Relaxed crystal structures

BC3 (P63/mmc), relaxed in r2SCAN+rVV10:
{"group": "P6_3/mmc", "cell": {"a": 5.151, "c": 6.996}, "sites": [["B", "2b", 0, 0, 0.25], ["B", "2d", "2/3", "1/3", 0.25], ["C", "6h", 0.4918, 0.9836, 0.25], ["C", "6h", 0.1747, 0.3494, 0.25]]}

ThBC8 (P-1), relaxed in r2SCAN+rVV10:
{"group": "P-1", "cell": {"a": 4.359, "b": 4.36, "c": 12.866, "alpha": 87.51, "beta": 96.95, "gamma": 119.92}, "sites": [["Th", "2i", 0.4028, 0.6757, 0.185], ["B", "2i", 0.1084, 0.3168, 0.3734], ["C", "2i", 0.1098, 0.6637, 0.3703], ["C", "2i", 0.4541, 0.319, 0.3699], ["C", "2i", 0.7632, 0.9714, 0.3738], ["C", "2i", 0.4419, -0.0163, 0.3732], ["C", "2i", 0.7752, 0.6503, 0.3731], ["C", "2i", 0.3334, -0.0001, -0.0002], ["C", "2i", -0.0003, 0.3335, -0.0006], ["C", "2i", 0.3338, 0.3336, 0.0003]]}

ThC7 (C2/m), relaxed in r2SCAN+rVV10:
{"group": "C2/m", "cell": {"a": 7.462, "b": 4.246, "c": 10.933, "beta": 98.85}, "sites": [["Th", "4i", 0.396, 0, 0.1234], ["C", "4i", 0.0914, 0, 0.0265], ["C", "8j", 0.4635, 0.333, 0.352], ["C", "8j", 0.6301, 0.1665, 0.3521], ["C", "8j", 0.297, 0.1671, 0.3522]]}

ThPtC6 (P6/mmm), relaxed in r2SCAN+rVV10:
{"group": "P6/mmm", "cell": {"a": 4.322, "c": 11.913}, "sites": [["Th", "2e", 0, 0, 0.1589], ["Pt", "2c", "1/3", "2/3", 0], ["C", "12n", 0.3328, 0, 0.3633]]}

ThC7 (C2/m), relaxed in r2SCAN:
{"group": "C2/m", "cell": {"a": 7.465, "b": 4.249, "c": 11.135, "beta": 98.8}, "sites": [["Th", "4i", 0.3952, 0, 0.122], ["C", "4i", 0.0913, 0, 0.0259], ["C", "8j", 0.4621, 0.333, 0.3473], ["C", "8j", 0.6287, 0.1665, 0.3475], ["C", "8j", 0.2956, 0.1671, 0.3475]]}
